Relaxed structures from a DFT study of Ca in place of Hf at the 180° domain wall on (010) in polar orthorhombic (Pca21) Hf0.5Zr0.5O2

They can include metastable forms and reference structures, such as a clean host or a free molecule. Learned potentials proposed many of the starting structures, and made any amorphous part.

The defect with the wall at one place (CaHf27O112Zr28, charge -2), relaxed in r2SCAN+rVV10:
168
Lattice="5.0629 5.2509 0 -5.0629 5.2509 0 0.001 0.0001 35.2089" pbc="T T T"
O -1.305 6.63 0.249
O -1.305 1.379 0.25
O -3.853 6.496 0.253
O 1.21 6.497 0.252
Hf -0.003 2.801 1.151
Zr -2.536 5.074 1.154
Zr 2.527 5.075 1.154
Hf -0.003 8.052 1.151
O 1.878 3.27 2.127
O 1.878 8.521 2.127
O -0.643 4.554 2.155
O -0.643 9.805 2.155
O -0.619 1.933 2.897
O -3.163 5.894 2.921
O 1.899 5.895 2.921
O -0.619 7.184 2.897
Zr -2.501 7.702 3.85
Zr 2.562 7.703 3.85
Hf 0.031 0.171 3.858
Hf 0.031 5.421 3.857
O -1.229 3.856 4.823
O -3.775 4.012 4.82
O 1.288 4.012 4.82
O -1.229 9.107 4.823
O 1.292 1.387 5.242
O -1.224 6.481 5.239
O 3.839 6.481 5.239
O 1.292 6.638 5.241
Hf 0.033 2.796 6.188
Zr -2.499 5.078 6.195
Zr 2.564 5.078 6.195
Hf 0.033 8.047 6.189
O 1.904 3.271 7.14
O 1.904 8.522 7.14
O -0.615 4.557 7.164
O -0.614 9.808 7.164
O -0.629 1.932 7.907
O -3.17 5.894 7.935
O 1.893 5.894 7.934
O -0.629 7.183 7.907
Hf 0.012 0.177 8.895
Hf 0.012 5.427 8.895
Zr -2.521 7.7 8.891
Zr 2.542 7.7 8.891
O 1.23 3.875 9.809
O -1.286 4.002 9.812
O 3.777 4.002 9.811
O 1.23 9.125 9.809
O 1.262 1.37 10.256
O -1.253 6.506 10.259
O 3.81 6.507 10.259
O 1.262 6.621 10.256
Hf -0.029 2.802 11.21
Zr -2.559 5.074 11.217
Zr 2.505 5.074 11.217
Hf -0.029 8.053 11.209
O -1.909 3.266 12.135
O -1.909 8.517 12.134
O 0.615 4.56 12.164
O 0.613 9.812 12.162
O 0.616 1.925 12.903
O -1.9 5.904 12.926
O 3.163 5.903 12.927
O 0.618 7.175 12.901
Hf -0.033 0.166 13.918
Hf -0.033 5.419 13.916
Zr -2.565 7.709 13.912
Zr 2.499 7.706 13.913
O 1.211 3.85 14.84
O -1.305 4.021 14.834
O 3.756 4.02 14.832
O 1.212 9.098 14.831
O -3.822 6.479 15.241
O 1.241 6.474 15.241
O -1.276 6.643 15.245
O -1.277 1.391 15.25
Hf -0.028 2.794 16.254
Zr -2.561 5.081 16.263
Zr 2.503 5.079 16.269
Hf -0.026 8.042 16.254
O -1.874 3.28 17.171
O 0.651 4.542 17.211
O -1.871 8.529 17.172
O 0.636 9.807 17.179
O 0.678 1.903 17.898
O -1.831 5.922 17.923
O 3.226 5.912 17.938
O 0.689 7.143 17.892
Hf 0.014 0.158 18.959
Hf 0.002 5.424 18.969
Zr -2.526 7.71 18.958
Zr 2.55 7.704 18.956
O 1.262 9.102 19.773
O 1.256 3.862 19.87
O -1.266 4.012 19.858
O 3.803 4.006 19.861
O -3.777 6.49 20.248
O -1.235 1.373 20.301
O 1.273 6.509 20.285
O -1.245 6.642 20.27
Hf 0.014 2.797 21.3
Zr -2.532 5.064 21.306
Zr 2.523 5.082 21.31
Hf 0.007 8.074 21.286
O -4.318 4.529 22.084
O -1.822 3.278 22.238
O 0.614 4.614 22.19
O -1.819 8.575 22.24
O 0.78 2.023 22.922
O -1.843 5.913 23.009
O 2.978 5.945 23.01
O 0.591 7.24 23.031
Ca -0.019 0.138 23.955
Hf 0.015 5.431 23.97
Zr -2.527 7.693 23.998
Zr 2.525 7.703 24.003
O 1.241 3.903 24.921
O -1.246 4.013 24.944
O 3.744 3.908 25.037
O 1.314 9.034 25.071
O -1.325 1.431 25.442
O 1.234 6.465 25.371
O -1.239 6.582 25.373
O -3.741 6.608 25.488
Hf 0.002 2.792 26.284
Zr -2.557 5.084 26.29
Zr 2.543 5.078 26.283
Hf -0.019 8.035 26.299
O 0.689 4.53 27.342
O -1.827 3.329 27.356
O -1.837 8.554 27.376
O 0.654 9.795 27.357
O 0.606 1.939 28.091
O -1.885 5.913 28.081
O 3.169 5.907 28.09
O 0.645 7.168 28.057
Hf -0.053 0.171 29.002
Hf -0.045 5.415 28.985
Zr -2.587 7.704 28.996
Zr 2.496 7.708 28.981
O 1.224 3.857 30.024
O -1.287 4.023 30.025
O 3.772 4.023 30.032
O 1.227 9.102 30.018
O -1.33 1.4 30.436
O -3.877 6.47 30.441
O 1.185 6.471 30.426
O -1.327 6.648 30.428
Hf -0.05 2.793 31.34
Zr -2.581 5.082 31.341
Zr 2.478 5.087 31.342
Hf -0.049 8.042 31.335
O -1.913 3.28 32.343
O 3.148 3.279 32.343
O 0.604 4.545 32.37
O 0.606 9.793 32.368
O 0.594 1.937 33.108
O -1.926 5.89 33.133
O 3.137 5.889 33.135
O 0.597 7.186 33.103
Hf -0.046 0.175 34.045
Hf -0.047 5.428 34.047
Zr -2.576 7.698 34.036
Zr 2.487 7.698 34.037
O -1.271 3.883 35.01
O -3.819 3.992 35.014
O 1.244 3.993 35.014
O -1.271 9.133 35.011

The defect with the wall at one place (CaHf27O112Zr28, charge -2), relaxed in r2SCAN+rVV10:
168
Lattice="5.0629 5.2509 0 -5.0629 5.2509 0 0.001 0.0001 35.2089" pbc="T T T"
O -1.2 1.369 0.206
O -3.747 6.505 0.209
O 1.315 6.505 0.209
O -1.2 6.619 0.206
Hf 0.092 2.8 1.159
Zr -2.442 5.072 1.166
Zr 2.622 5.072 1.167
Hf 0.092 8.052 1.159
O -3.091 3.264 2.083
O 1.972 3.265 2.085
O -0.552 4.559 2.113
O -0.55 9.811 2.111
O -0.552 1.924 2.853
O -3.1 5.902 2.876
O 1.964 5.903 2.875
O -0.555 7.173 2.85
Hf 0.097 0.165 3.867
Hf 0.097 5.418 3.865
Zr -2.436 7.704 3.862
Zr 2.628 7.707 3.862
O -1.148 3.849 4.79
O -3.693 4.019 4.782
O 1.368 4.02 4.784
O -1.149 9.097 4.781
O -1.178 1.227 5.19
O 1.34 1.389 5.2
O -1.178 6.473 5.19
O 1.339 6.642 5.194
Hf 0.091 2.794 6.203
Zr -2.44 5.078 6.218
Zr 2.624 5.081 6.213
Hf 0.089 8.042 6.203
O -3.128 3.277 7.121
O 1.938 3.28 7.12
O -0.572 9.806 7.128
O -0.588 4.541 7.161
O -0.614 1.903 7.848
O -0.625 7.143 7.842
O -3.163 5.912 7.887
O 1.894 5.921 7.873
Hf 0.049 0.157 8.91
Hf 0.061 5.424 8.919
Zr -2.487 7.703 8.905
Zr 2.589 7.71 8.908
O -1.199 9.102 9.722
O -1.193 3.862 9.819
O -3.74 4.006 9.809
O 1.329 4.011 9.807
O -1.21 6.509 10.234
O 3.839 6.49 10.197
O 1.308 6.642 10.219
O 1.298 1.372 10.251
Hf 0.049 2.797 11.25
Hf 0.055 8.074 11.236
Zr -2.46 5.082 11.259
Zr 2.595 5.064 11.255
O -0.682 9.78 12.032
O -0.551 4.613 12.139
O -3.181 3.323 12.188
O 1.885 3.277 12.187
O -0.717 2.022 12.871
O -2.916 5.944 12.959
O 1.905 5.913 12.959
O -0.528 7.24 12.98
Ca 0.079 0.138 13.904
Hf 0.047 5.43 13.919
Zr 2.589 7.692 13.947
Zr -2.464 7.702 13.952
O -1.18 3.903 14.87
O 1.307 4.013 14.893
O -3.683 3.908 14.987
O -1.253 9.035 15.02
O -1.173 6.465 15.32
O 1.3 6.582 15.323
O -1.261 1.356 15.436
O -3.676 6.681 15.39
Hf 0.06 2.792 16.234
Zr -2.482 5.077 16.233
Zr 2.618 5.084 16.24
Hf 0.08 8.034 16.249
O -3.166 3.303 17.326
O 1.888 3.328 17.305
O -0.628 4.53 17.292
O -0.594 9.795 17.308
O -0.546 1.939 18.04
O -3.109 5.906 18.04
O 1.946 5.913 18.031
O -0.585 7.168 18.006
Hf 0.106 5.414 18.934
Zr -2.434 7.708 18.931
Zr 2.647 7.704 18.947
Hf 0.114 0.171 18.951
O -1.163 3.856 19.974
O -3.711 4.022 19.982
O 1.348 4.022 19.975
O -1.166 9.101 19.968
O -1.125 1.219 20.39
O -1.124 6.471 20.375
O 1.387 6.647 20.377
O -3.672 6.651 20.385
Hf 0.112 2.793 21.289
Zr -2.416 5.087 21.292
Zr 2.642 5.082 21.291
Hf 0.11 8.042 21.285
O -3.087 3.278 22.293
O 1.974 3.28 22.293
O -0.543 4.544 22.319
O -0.545 9.793 22.318
O -0.532 1.936 23.058
O -3.075 5.888 23.084
O 1.988 5.889 23.083
O -0.536 7.185 23.053
Hf 0.108 0.175 23.994
Hf 0.109 5.427 23.996
Zr -2.425 7.697 23.987
Zr 2.638 7.698 23.986
O -3.73 3.882 24.96
O 1.333 3.882 24.96
O -1.182 3.992 24.963
O -1.182 9.242 24.963
O -1.149 1.244 25.411
O -1.149 6.496 25.411
O -3.697 6.629 25.409
O 1.366 6.629 25.408
Hf 0.064 2.8 26.309
Zr -2.466 5.074 26.312
Zr 2.597 5.074 26.313
Hf 0.064 8.051 26.31
O -1.817 3.269 27.285
O -4.358 4.553 27.314
O 0.705 4.553 27.314
O -1.817 8.52 27.286
O 0.681 1.932 28.056
O -1.838 5.893 28.079
O 3.225 5.893 28.08
O 0.681 7.183 28.055
Hf 0.031 0.169 29.016
Hf 0.032 5.42 29.016
Zr -2.5 7.701 29.008
Zr 2.563 7.701 29.008
O 1.291 3.855 29.981
O -1.225 4.01 29.978
O 3.838 4.01 29.978
O 1.291 9.106 29.981
O -1.229 1.386 30.4
O -3.776 6.48 30.398
O 1.287 6.48 30.398
O -1.229 6.636 30.4
Hf 0.03 2.795 31.347
Hf 0.03 8.045 31.347
Zr -2.501 5.076 31.353
Zr 2.562 5.076 31.354
O -1.841 3.269 32.298
O -4.385 4.556 32.322
O 0.678 4.556 32.323
O -1.841 8.52 32.298
O 0.692 1.93 33.065
O -1.83 5.893 33.093
O 3.233 5.893 33.093
O 0.692 7.181 33.065
Zr -2.479 7.698 34.049
Zr 2.584 7.698 34.049
Hf 0.051 0.175 34.054
Hf 0.051 5.426 34.054
O -1.166 3.873 34.967
O -3.714 4.001 34.969
O 1.349 4 34.97
O -1.166 9.124 34.967

The defect with the wall at one place (CaHf27O112Zr28, charge -2), relaxed in r2SCAN+rVV10:
168
Lattice="5.0629 5.2509 0 -5.0629 5.2509 0 0.001 0.0001 35.2089" pbc="T T T"
O -1.285 1.373 0.23
O -3.833 6.499 0.233
O 1.23 6.499 0.233
O -1.285 6.624 0.23
Hf 0.013 2.8 1.157
Zr -2.52 5.071 1.162
Zr 2.542 5.071 1.162
Hf 0.013 8.051 1.157
O 1.897 3.265 2.107
O -0.625 4.557 2.135
O 1.897 8.516 2.107
O -0.625 9.808 2.135
O -0.613 1.927 2.877
O -3.157 5.897 2.901
O 1.906 5.897 2.901
O -0.612 7.178 2.877
Hf 0.039 0.168 3.864
Hf 0.038 5.418 3.864
Zr -2.493 7.702 3.858
Zr 2.57 7.703 3.858
O -1.212 3.853 4.802
O -3.759 4.012 4.799
O 1.304 4.011 4.8
O -1.212 9.104 4.803
O 1.293 1.384 5.222
O -1.223 6.481 5.219
O 3.84 6.482 5.219
O 1.293 6.634 5.221
Hf 0.043 2.795 6.195
Zr -2.489 5.074 6.204
Zr 2.574 5.074 6.203
Hf 0.044 8.047 6.195
O -3.147 3.264 7.119
O 1.914 3.266 7.121
O -0.604 4.56 7.145
O -0.603 9.811 7.145
O -0.629 1.925 7.889
O -3.171 5.897 7.915
O 1.891 5.897 7.914
O -0.63 7.176 7.887
Hf 0.014 0.173 8.904
Hf 0.014 5.425 8.901
Zr -2.518 7.701 8.899
Zr 2.545 7.699 8.899
O 1.228 3.872 9.793
O -1.287 4.005 9.792
O 3.774 4.004 9.79
O 1.229 9.118 9.784
O 1.262 1.367 10.238
O -1.254 6.508 10.241
O 3.809 6.508 10.246
O 1.262 6.614 10.238
Hf -0.025 2.804 11.217
Zr -2.557 5.072 11.226
Zr 2.508 5.07 11.231
Hf -0.024 8.051 11.217
O -1.909 3.26 12.111
O -1.906 8.509 12.112
O 0.604 9.825 12.123
O 0.618 4.561 12.154
O 0.628 1.923 12.889
O -1.877 5.903 12.911
O 3.18 5.893 12.925
O 0.64 7.162 12.882
Hf 0 0.161 13.925
Hf -0.012 5.427 13.934
Zr -2.539 7.706 13.923
Zr 2.536 7.7 13.921
O 1.255 9.11 14.729
O 1.247 3.87 14.827
O -1.274 4.002 14.815
O 3.795 3.997 14.817
O -3.786 6.495 15.217
O -1.255 6.636 15.239
O -1.245 1.367 15.27
O 1.264 6.515 15.253
Hf 0 8.074 16.246
Hf 0.007 2.796 16.261
Zr -2.539 5.062 16.266
Zr 2.515 5.08 16.27
O -4.33 4.531 17.04
O 0.601 4.614 17.148
O -1.834 3.274 17.196
O -1.832 8.571 17.196
O 0.768 2.026 17.888
O -1.854 5.909 17.973
O 2.965 5.938 17.975
O 0.58 7.243 17.994
Ca -0.02 0.137 18.916
Hf 0.012 5.43 18.93
Zr -2.532 7.691 18.958
Zr 2.523 7.7 18.965
O 1.24 3.904 19.881
O -1.247 4.011 19.904
O 3.743 3.905 19.996
O 1.314 9.034 20.031
O 1.232 6.464 20.332
O -1.24 6.581 20.334
O -1.326 1.43 20.401
O -3.741 6.607 20.448
Hf 0.002 2.791 21.245
Zr 2.543 5.077 21.243
Zr -2.556 5.083 21.25
Hf -0.018 8.033 21.259
O -1.821 3.33 22.318
O 0.695 4.527 22.305
O -1.83 8.556 22.339
O 0.661 9.791 22.32
O 0.611 1.937 23.049
O -1.88 5.913 23.04
O 3.174 5.906 23.049
O 0.65 7.166 23.015
Hf -0.042 5.413 23.945
Zr 2.498 7.708 23.941
Hf -0.051 0.169 23.961
Zr -2.584 7.704 23.956
O 1.23 3.85 24.992
O -1.281 4.027 24.993
O 3.777 4.027 25
O 1.232 9.095 24.986
O -1.327 1.408 25.392
O -3.873 6.46 25.397
O 1.188 6.461 25.382
O -1.323 6.655 25.384
Hf -0.041 2.787 26.304
Zr -2.572 5.084 26.305
Zr 2.486 5.089 26.306
Hf -0.04 8.036 26.299
O -1.871 3.297 27.33
O -1.873 8.547 27.33
O 0.648 4.522 27.358
O 0.65 9.771 27.357
O 0.623 1.914 28.049
O 0.627 7.163 28.044
O -1.895 5.908 28.072
O 3.168 5.908 28.074
Hf -0.053 0.163 29.007
Hf -0.054 5.416 29.008
Zr -2.586 7.705 28.997
Zr 2.477 7.705 28.998
O 1.213 3.848 30.01
O -1.304 4.017 30.006
O 3.759 4.017 30.007
O 1.213 9.098 30.01
O -1.326 1.394 30.415
O -3.873 6.47 30.413
O 1.19 6.471 30.413
O -1.326 6.645 30.415
Hf -0.054 2.79 31.346
Hf -0.055 8.041 31.347
Zr -2.586 5.08 31.351
Zr 2.477 5.08 31.351
O -1.917 3.275 32.325
O 3.145 3.275 32.325
O 0.601 4.548 32.349
O 0.601 9.799 32.35
O 0.608 1.931 33.087
O -1.914 5.89 33.115
O 3.149 5.89 33.115
O 0.608 7.182 33.087
Zr -2.562 7.696 34.046
Zr 2.501 7.696 34.046
Hf -0.033 0.175 34.053
Hf -0.033 5.426 34.053
O -1.252 3.876 34.991
O -3.8 3.995 34.994
O 1.263 3.995 34.994
O -1.252 9.127 34.992

The defect with the wall at one place (CaHf27O112Zr28, charge -2), relaxed in r2SCAN+rVV10:
168
Lattice="5.0629 5.2509 0 -5.0629 5.2509 0 0.001 0.0001 35.2089" pbc="T T T"
O -1.277 1.372 0.23
O -3.825 6.498 0.233
O 1.238 6.498 0.233
O -1.277 6.623 0.23
Hf 0.022 2.8 1.157
Zr -2.511 5.071 1.162
Zr 2.552 5.071 1.162
Hf 0.022 8.051 1.157
O 1.905 3.265 2.109
O -0.617 4.555 2.137
O 1.905 8.516 2.109
O -0.617 9.806 2.137
O -0.601 1.924 2.875
O -3.145 5.898 2.899
O 1.918 5.898 2.899
O -0.601 7.175 2.875
Hf 0.056 0.165 3.863
Hf 0.055 5.416 3.863
Zr -2.475 7.704 3.857
Zr 2.587 7.704 3.857
O -1.192 3.847 4.809
O -3.74 4.017 4.808
O 1.324 4.017 4.808
O -1.192 9.098 4.81
O 1.311 1.391 5.217
O -1.205 6.473 5.215
O 3.858 6.473 5.215
O 1.311 6.642 5.217
Hf 0.059 2.79 6.2
Zr -2.473 5.078 6.208
Zr 2.59 5.078 6.208
Hf 0.06 8.041 6.2
O -3.156 3.281 7.146
O 1.905 3.282 7.147
O -0.614 4.541 7.171
O -0.615 9.791 7.173
O -0.63 1.903 7.869
O -3.172 5.92 7.893
O 1.892 5.919 7.895
O -0.628 7.154 7.87
Hf 0.054 0.163 8.905
Hf 0.056 5.412 8.905
Zr -2.475 7.708 8.902
Zr 2.587 7.708 8.903
O -1.178 3.843 9.825
O -3.731 4.022 9.817
O 1.335 4.022 9.826
O -1.183 9.095 9.829
O 1.306 1.389 10.232
O -1.208 6.477 10.232
O 3.853 6.478 10.235
O 1.306 6.634 10.235
Hf 0.065 2.795 11.245
Hf 0.07 8.046 11.242
Zr -2.465 5.072 11.251
Zr 2.598 5.074 11.255
O -3.11 3.248 12.117
O 1.931 3.266 12.144
O -0.585 4.559 12.177
O -0.583 9.81 12.172
O -0.619 1.913 12.913
O -3.165 5.907 12.922
O 1.896 5.895 12.947
O -0.62 7.165 12.905
Zr -2.503 7.703 13.942
Zr 2.563 7.695 13.935
Hf 0.033 0.168 13.957
Hf 0.02 5.427 13.959
O 1.255 9.11 14.719
O 1.247 3.879 14.825
O -1.276 3.997 14.82
O 3.792 3.993 14.818
O 1.275 1.375 15.247
O -1.255 6.514 15.267
O 3.818 6.506 15.3
O 1.267 6.631 15.283
Hf -0.015 8.082 16.248
Hf -0.006 2.8 16.265
Zr -2.544 5.051 16.27
Zr 2.498 5.076 16.276
O -4.379 4.562 17.005
O 0.556 4.633 17.13
O -1.882 3.257 17.182
O 3.186 3.303 17.179
O 0.716 2.054 17.922
O -1.899 5.895 17.994
O 2.911 5.919 18.001
O 0.537 7.265 18.013
Ca -0.036 0.139 18.915
Hf -0.005 5.438 18.932
Zr -2.554 7.692 18.963
Zr 2.505 7.697 18.973
O 1.227 3.914 19.883
O -1.259 4.008 19.9
O 3.728 3.903 19.993
O 1.3 9.04 20.029
O 1.218 6.471 20.339
O -1.254 6.58 20.339
O -1.338 1.428 20.407
O 1.308 1.359 20.454
Hf -0.01 2.794 21.245
Zr 2.532 5.079 21.243
Zr -2.567 5.085 21.251
Hf -0.031 8.035 21.26
O -1.834 3.331 22.316
O 0.683 4.529 22.305
O -1.842 8.558 22.338
O 0.648 9.794 22.32
O -1.892 5.913 23.041
O 0.638 7.169 23.018
O 0.599 1.94 23.052
O 3.163 5.907 23.051
Hf -0.051 5.415 23.946
Zr 2.489 7.708 23.942
Hf -0.06 0.172 23.961
Zr -2.593 7.705 23.957
O 1.223 3.852 24.992
O -1.288 4.027 24.993
O 3.771 4.027 25
O 1.226 9.097 24.986
O -1.334 1.409 25.393
O -3.88 6.461 25.397
O 1.182 6.462 25.382
O -1.33 6.656 25.385
Hf -0.046 2.788 26.304
Zr -2.577 5.085 26.305
Zr 2.481 5.09 26.307
Hf -0.045 8.037 26.299
O -1.875 3.298 27.331
O -1.877 8.548 27.331
O 0.644 4.523 27.358
O 0.646 9.772 27.357
O 0.621 1.915 28.049
O 0.625 7.164 28.044
O -1.897 5.908 28.072
O 3.166 5.908 28.074
Hf -0.055 0.164 29.008
Hf -0.056 5.417 29.009
Zr -2.587 7.705 28.998
Zr 2.477 7.705 28.999
O 1.213 3.848 30.01
O -1.303 4.017 30.007
O 3.76 4.017 30.007
O 1.213 9.098 30.01
O -1.325 1.394 30.416
O -3.872 6.47 30.413
O 1.191 6.471 30.413
O -1.325 6.645 30.415
Hf -0.052 2.79 31.347
Hf -0.053 8.041 31.347
Zr -2.585 5.08 31.351
Zr 2.478 5.08 31.351
O -1.913 3.275 32.326
O 3.149 3.275 32.326
O 0.605 4.547 32.35
O 0.605 9.798 32.35
O 0.614 1.931 33.087
O -1.908 5.89 33.115
O 3.154 5.89 33.115
O 0.614 7.182 33.087
Zr -2.555 7.696 34.047
Zr 2.508 7.696 34.047
Hf -0.026 0.175 34.054
Hf -0.026 5.425 34.054
O -1.244 3.875 34.992
O -3.792 3.995 34.994
O 1.271 3.995 34.994
O -1.244 9.126 34.992

The defect with the wall at one place (CaHf27O112Zr28, charge -2), relaxed in r2SCAN+rVV10:
168
Lattice="5.0629 5.2509 0 -5.0629 5.2509 0 0.001 0.0001 35.2089" pbc="T T T"
O -1.225 1.373 0.227
O -3.773 6.499 0.229
O 1.29 6.499 0.229
O -1.225 6.623 0.227
Hf 0.074 2.8 1.152
Zr -2.459 5.071 1.158
Zr 2.603 5.071 1.158
Hf 0.074 8.051 1.152
O -3.107 3.266 2.105
O 1.956 3.266 2.105
O -0.566 4.556 2.132
O -0.566 9.806 2.132
O -0.551 1.926 2.871
O -3.095 5.899 2.895
O 1.968 5.898 2.895
O -0.551 7.177 2.87
Hf 0.104 0.167 3.858
Hf 0.104 5.417 3.858
Zr -2.427 7.705 3.852
Zr 2.636 7.705 3.853
O -1.145 3.848 4.805
O -3.692 4.019 4.802
O 1.371 4.019 4.803
O -1.145 9.099 4.805
O -1.158 1.223 5.21
O -1.158 6.474 5.209
O -3.704 6.644 5.212
O 1.359 6.644 5.212
Hf 0.105 2.791 6.194
Zr -2.427 5.08 6.203
Zr 2.637 5.08 6.203
Hf 0.105 8.042 6.194
O -3.114 3.284 7.142
O 1.949 3.285 7.143
O -0.573 4.539 7.17
O -0.57 9.792 7.168
O -0.584 1.904 7.863
O -3.13 5.921 7.888
O 1.934 5.922 7.887
O -0.586 7.153 7.861
Hf 0.1 0.162 8.9
Hf 0.1 5.414 8.898
Zr -2.432 7.71 8.895
Zr 2.633 7.712 8.895
O -1.137 3.842 9.83
O -3.682 4.028 9.822
O 1.379 4.029 9.824
O -1.138 9.09 9.821
O -1.168 1.224 10.221
O -1.167 6.47 10.221
O -3.713 6.646 10.229
O 1.349 6.648 10.224
Hf 0.106 2.795 11.24
Zr 2.639 5.081 11.249
Hf 0.104 8.043 11.24
Zr -2.426 5.08 11.253
O -3.112 3.278 12.157
O 1.955 3.279 12.156
O -0.572 4.542 12.198
O -0.555 9.808 12.165
O -0.595 1.902 12.885
O -3.145 5.914 12.922
O 1.913 5.925 12.908
O -0.608 7.142 12.877
Hf 0.073 0.158 13.946
Zr -2.464 7.703 13.94
Zr 2.612 7.712 13.943
Hf 0.083 5.426 13.954
O -3.713 4.005 14.843
O 1.353 4.01 14.833
O -1.175 9.105 14.752
O -1.168 3.866 14.854
O -1.195 1.248 15.237
O -1.183 6.515 15.272
O -3.736 6.618 15.288
O 1.336 6.64 15.256
Hf 0.084 2.801 16.281
Zr -2.427 5.081 16.295
Zr 2.628 5.059 16.279
Hf 0.088 8.079 16.27
O -0.63 9.799 17.047
O -3.136 3.319 17.219
O 1.945 3.263 17.193
O -0.5 4.625 17.159
O -0.654 2.042 17.925
O -2.856 5.938 18.013
O 1.946 5.898 17.994
O -0.482 7.256 18.026
Ca -4.925 5.384 18.931
Hf 0.063 5.44 18.952
Zr -2.433 7.718 18.985
Zr 2.623 7.657 18.974
O 1.297 3.907 19.878
O -1.188 4.007 19.904
O 1.399 9.026 20.028
O -1.239 9.166 19.996
O -1.158 6.494 20.37
O 1.313 6.55 20.35
O -3.648 6.689 20.44
O -1.235 1.337 20.453
Hf 0.052 2.794 21.245
Zr -2.495 5.074 21.251
Zr 2.604 5.075 21.256
Hf 0.055 8.038 21.261
O -1.784 3.32 22.311
O 0.731 4.537 22.297
O -4.362 4.553 22.305
O -1.786 8.548 22.328
O 0.69 7.178 23.032
O 0.655 1.941 23.053
O -1.842 5.902 23.056
O 3.208 5.893 23.077
Hf 0.011 5.417 23.948
Zr 2.552 7.704 23.95
Hf 0.003 0.171 23.963
Zr -2.528 7.7 23.955
O 1.286 3.853 24.988
O -1.225 4.022 24.991
O 3.834 4.021 24.998
O 1.288 9.101 24.983
O -1.267 1.404 25.399
O -3.816 6.464 25.397
O 1.247 6.466 25.388
O -1.266 6.652 25.389
Hf 0.018 2.789 26.303
Zr -2.515 5.085 26.304
Zr 2.545 5.088 26.305
Hf 0.018 8.037 26.299
O -1.815 3.297 27.328
O -1.817 8.546 27.329
O -4.357 4.522 27.354
O 0.704 4.523 27.356
O 0.679 1.915 28.049
O 0.681 7.165 28.046
O -1.839 5.907 28.072
O 3.223 5.906 28.074
Hf 0.004 0.164 29.006
Hf 0.003 5.416 29.007
Zr -2.528 7.704 28.997
Zr 2.535 7.704 28.997
O 1.271 3.848 30.008
O -1.245 4.017 30.004
O 3.818 4.016 30.005
O 1.271 9.098 30.007
O -1.267 1.393 30.414
O -3.814 6.47 30.412
O 1.249 6.471 30.412
O -1.267 6.644 30.413
Hf 0.004 2.79 31.344
Zr -2.528 5.079 31.348
Zr 2.536 5.079 31.348
Hf 0.004 8.041 31.344
O -1.858 3.275 32.322
O 0.66 4.548 32.346
O -1.858 8.526 32.322
O 0.66 9.799 32.347
O 0.667 1.931 33.084
O -1.855 5.89 33.112
O 3.208 5.89 33.112
O 0.667 7.182 33.084
Hf 0.027 0.175 34.05
Hf 0.027 5.426 34.05
Zr -2.502 7.696 34.043
Zr 2.561 7.696 34.043
O -1.192 3.876 34.988
O -3.739 3.996 34.991
O 1.324 3.995 34.991
O -1.192 9.127 34.988
